Relaxed crystal structures

Cr2MnGe (P-42m), relaxed in r2SCAN:
{"group": "P-42m", "cell": {"a": 5.903, "c": 6.837}, "sites": [["Cr", "4n", 0.239, 0.239, 0.2644], ["Cr", "4n", 0.2688, 0.2688, 0.7514], ["Mn", "1a", 0, 0, 0], ["Mn", "1c", 0, 0, 0.5], ["Mn", "2e", 0.5, 0, 0], ["Ge", "1b", 0.5, 0.5, 0.5], ["Ge", "1d", 0.5, 0.5, 0], ["Ge", "2f", 0.5, 0, 0.5]]}

Cr2MnGe (I-4m2), relaxed in r2SCAN:
{"group": "I-4m2", "cell": {"a": 3.863, "c": 7.353}, "sites": [["Ge", "2a", 0, 0, 0], ["Cr", "2b", 0, 0, 0.5], ["Cr", "2c", 0, 0.5, 0.25], ["Mn", "2d", 0, 0.5, 0.75]]}

Cr2MnGe (Ama2), relaxed in r2SCAN:
{"group": "Ama2", "cell": {"a": 4.85, "b": 6.733, "c": 6.678}, "sites": [["Cr", "4b", 0.25, 0.1236, 0], ["Cr", "4b", 0.25, 0.3692, 0.2516], ["Mn", "4a", 0, 0, 0.3905], ["Ge", "4b", 0.25, 0.2674, 0.6385]]}

Cr2MnGe (P4/nmm), relaxed in r2SCAN:
{"group": "P4/nmm", "origin": 1, "cell": {"a": 3.867, "c": 7.611}, "sites": [["Mn", "2a", 0, 0, 0], ["Cr", "2b", 0, 0, 0.5], ["Ge", "2c", 0, 0.5, 0.2551], ["Cr", "2c", 0, 0.5, 0.7621]]}

Cr2MnGe (Fm-3m), relaxed in r2SCAN:
{"group": "Fm-3m", "cell": {"a": 5.947}, "sites": [["Cr", "8c", 0.25, 0.25, 0.25], ["Mn", "4a", 0, 0, 0], ["Ge", "4b", 0.5, 0.5, 0.5]]}

Cr2MnGe (Cmcm), relaxed in r2SCAN:
{"group": "Cmcm", "cell": {"a": 5.513, "b": 9.499, "c": 4.403}, "sites": [["Ge", "4c", 0, 0.3313, 0.25], ["Mn", "4c", 0, 0.836, 0.25], ["Cr", "8g", 0.2561, 0.0826, 0.25]]}

Cr2MnGe (P4/nmm), relaxed in r2SCAN:
{"group": "P4/nmm", "origin": 1, "cell": {"a": 4.001, "c": 15.5}, "sites": [["Cr", "2a", 0, 0, 0], ["Cr", "4f", 0, 0, 0.4014], ["Cr", "2c", 0, 0.5, 0.5008], ["Ge", "2c", 0, 0.5, 0.1105], ["Ge", "2c", 0, 0.5, 0.7032], ["Mn", "2c", 0, 0.5, 0.2769], ["Mn", "2c", 0, 0.5, 0.8673]]}

Cr2MnGe (P21/m), relaxed in r2SCAN:
{"group": "P2_1/m", "cell": {"a": 4.634, "b": 4.467, "c": 5.644, "beta": 91.9}, "sites": [["Cr", "2e", 0.1696, 0.25, 0.0289], ["Cr", "2e", 0.1885, 0.25, 0.5233], ["Mn", "2e", 0.681, 0.25, 0.2477], ["Ge", "2e", 0.6929, 0.25, 0.7465]]}

Cr2MnGe (I4/mmm), relaxed in r2SCAN:
{"group": "I4/mmm", "cell": {"a": 3.991, "c": 13.84}, "sites": [["Cr", "4c", 0, 0.5, 0], ["Mn", "4d", 0, 0.5, 0.25], ["Ge", "4e", 0, 0, 0.1255], ["Cr", "4e", 0, 0, 0.3858]]}

Cr2MnGe (P4/mmm), relaxed in r2SCAN:
{"group": "P4/mmm", "cell": {"a": 3.99, "c": 7.266}, "sites": [["Cr", "2f", 0, 0.5, 0], ["Mn", "2e", 0, 0.5, 0.5], ["Ge", "2g", 0, 0, 0.2431], ["Cr", "2h", 0.5, 0.5, 0.2334]]}

Cr2MnGe (P4/mmm), relaxed in r2SCAN:
{"group": "P4/mmm", "cell": {"a": 4.019, "c": 3.585}, "sites": [["Ge", "1a", 0, 0, 0], ["Mn", "1c", 0.5, 0.5, 0], ["Cr", "2e", 0, 0.5, 0.5]]}

Cr2MnGe (Fm-3m), no spin, relaxed in r2SCAN:
{"group": "Fm-3m", "cell": {"a": 5.716}, "sites": [["Cr", "8c", 0.25, 0.25, 0.25], ["Mn", "4a", 0, 0, 0], ["Ge", "4b", 0.5, 0.5, 0.5]]}

Cr2MnGe (Pmmn), relaxed in r2SCAN:
{"group": "Pmmn", "origin": 1, "cell": {"a": 5.623, "b": 4.415, "c": 9.256}, "sites": [["Mn", "4f", 0.2466, 0, 0.0934], ["Cr", "4f", 0.2496, 0, 0.5954], ["Ge", "2a", 0, 0, 0.342], ["Ge", "2a", 0, 0, 0.84], ["Cr", "2b", 0, 0.5, 0.1658], ["Cr", "2b", 0, 0.5, 0.6614]]}
